Relaxed structures: Fm-3m Pb(111) on Fm-3m MgO(100)

5 cells of Pb(111) on 6 of MgO(100), with [1-21] along [011]; the film is strained by +1.2% and −2.6% in the plane and +1.1% along its normal. The learned potential PET-MAD placed the film on the substrate, for up to three pairs of terminations. DFT then relaxed up to 6 Å on each side of the interface, with the rest of the substrate held and the rest of the film rigid, and the same atoms of each slab alone.

The interface (Mg54O54Pb25), relaxed in r2SCAN+rVV10:
133
Lattice="-5.9181 0 0 -2.9591 -8.8772 0 0 0 44.8" pbc="T T F"
O -7.4 -7.398 6.662
O -4.441 -7.398 6.662
Mg -5.921 -5.918 6.678
Mg -2.962 -5.918 6.678
O -4.441 -4.439 6.662
O -1.482 -4.439 6.662
Mg -5.921 -2.959 6.678
Mg -2.962 -2.959 6.678
O -4.441 -1.48 6.662
O -1.482 -1.48 6.662
Mg -2.962 0 6.678
Mg -0.003 0 6.678
Mg -7.4 -7.398 8.767
Mg -4.441 -7.398 8.767
O -5.921 -5.919 8.785
O -2.962 -5.919 8.785
Mg -4.441 -4.439 8.767
Mg -1.482 -4.439 8.767
O -5.921 -2.96 8.785
O -2.962 -2.96 8.785
Mg -4.441 -1.48 8.767
Mg -1.482 -1.48 8.767
O -2.962 -0.001 8.785
O -0.003 -0.001 8.785
O -7.399 -7.398 10.879
O -4.44 -7.398 10.879
Mg -5.92 -5.918 10.861
Mg -2.961 -5.918 10.861
O -4.44 -4.439 10.879
O -1.481 -4.439 10.879
Mg -5.92 -2.959 10.861
Mg -2.961 -2.959 10.861
O -4.44 -1.48 10.879
O -1.481 -1.48 10.879
Mg -2.961 0 10.861
Mg -0.002 0 10.861
Mg -7.398 -7.398 12.961
Mg -4.439 -7.398 12.961
O -5.918 -5.918 12.961
O -2.959 -5.918 12.961
Mg -4.439 -4.439 12.961
Mg -1.48 -4.439 12.961
O -5.918 -2.959 12.961
O -2.959 -2.959 12.961
Mg -4.439 -1.48 12.961
Mg -1.48 -1.48 12.961
O -2.959 0 12.961
O 0 0 12.961
O -7.398 -7.398 15.053
O -4.439 -7.398 15.053
Mg -5.918 -5.918 15.053
Mg -2.959 -5.918 15.053
O -4.439 -4.439 15.053
O -1.48 -4.439 15.053
Mg -5.918 -2.959 15.053
Mg -2.959 -2.959 15.053
O -4.439 -1.48 15.053
O -1.48 -1.48 15.053
Mg -2.959 0 15.053
Mg 0 0 15.053
Mg -7.398 -7.398 17.146
Mg -4.439 -7.398 17.146
O -5.918 -5.918 17.146
O -2.959 -5.918 17.146
Mg -4.439 -4.439 17.146
Mg -1.48 -4.439 17.146
O -5.918 -2.959 17.146
O -2.959 -2.959 17.146
Mg -4.439 -1.48 17.146
Mg -1.48 -1.48 17.146
O -2.959 0 17.146
O 0 0 17.146
O -7.398 -7.398 19.248
O -4.439 -7.397 19.248
Mg -5.919 -5.918 19.248
Mg -2.959 -5.918 19.248
O -4.439 -4.438 19.249
O -1.48 -4.439 19.247
Mg -5.919 -2.959 19.248
Mg -2.959 -2.959 19.248
O -4.439 -1.48 19.249
O -1.48 -1.48 19.247
Mg -2.959 0 19.248
Mg -0.001 0 19.248
O -5.921 -5.918 21.349
O -2.958 -5.918 21.349
O -2.959 0 21.349
O -0.003 -0.001 21.349
Mg -7.399 -7.398 21.352
Mg -4.44 -7.397 21.352
Mg -4.439 -4.438 21.354
Mg -1.481 -4.439 21.352
O -5.923 -2.959 21.35
O -2.957 -2.959 21.35
Mg -4.439 -1.48 21.353
Mg -1.481 -1.479 21.352
Mg -5.923 -8.875 23.446
Mg -5.917 -5.918 23.445
Mg -2.965 -5.921 23.447
Mg -5.914 -2.959 23.447
Mg -2.967 -2.959 23.449
Mg -5.918 0 23.445
O -7.399 -7.398 23.467
O -4.44 -7.398 23.465
O -4.44 -4.439 23.456
O -1.482 -4.439 23.485
O -4.44 -1.479 23.457
O -1.482 -1.479 23.483
Pb -1.562 -4.676 26.598
Pb -1.557 -1.17 26.603
Pb -7.486 -8.214 26.661
Pb -4.52 -6.498 26.665
Pb -4.526 -2.915 26.696
Pb -3.711 -8.288 29.359
Pb -6.665 -6.493 29.361
Pb -3.699 -4.728 29.351
Pb -6.676 -2.955 29.366
Pb -3.696 -1.165 29.353
Pb -5.927 -8.271 32.175
Pb -2.967 -6.496 32.175
Pb -5.927 -4.72 32.175
Pb -2.967 -2.945 32.175
Pb -5.927 -1.169 32.175
Pb -7.947 -8.271 35.123
Pb -4.988 -6.495 35.123
Pb -2.029 -4.72 35.123
Pb -4.988 -2.945 35.123
Pb -2.029 -1.169 35.123
Pb -4.028 -8.273 37.908
Pb -6.987 -6.497 37.908
Pb -4.028 -4.722 37.908
Pb -1.069 -2.947 37.908
Pb -4.028 -1.171 37.908

The strained slab of Fm-3m Pb(111) alone (Pb25), relaxed in r2SCAN+rVV10:
25
Lattice="-5.9181 0 0 -2.9591 -8.8772 0 0 0 25.6" pbc="T T F"
Pb -7.592 -8.217 7.2
Pb -4.633 -6.443 7.2
Pb -1.675 -4.666 7.201
Pb -4.633 -2.892 7.2
Pb -1.675 -1.114 7.2
Pb -3.699 -8.273 9.905
Pb -6.659 -6.497 9.906
Pb -3.699 -4.723 9.905
Pb -6.658 -2.946 9.905
Pb -3.699 -1.172 9.905
Pb -5.824 -8.273 12.791
Pb -2.865 -6.497 12.791
Pb -5.824 -4.722 12.791
Pb -2.865 -2.946 12.791
Pb -5.824 -1.171 12.791
Pb -7.845 -8.273 15.74
Pb -4.885 -6.497 15.74
Pb -1.926 -4.722 15.74
Pb -4.885 -2.946 15.74
Pb -1.926 -1.171 15.74
Pb -3.925 -8.275 18.525
Pb -6.884 -6.499 18.525
Pb -3.925 -4.724 18.525
Pb -6.884 -2.948 18.525
Pb -3.925 -1.173 18.525
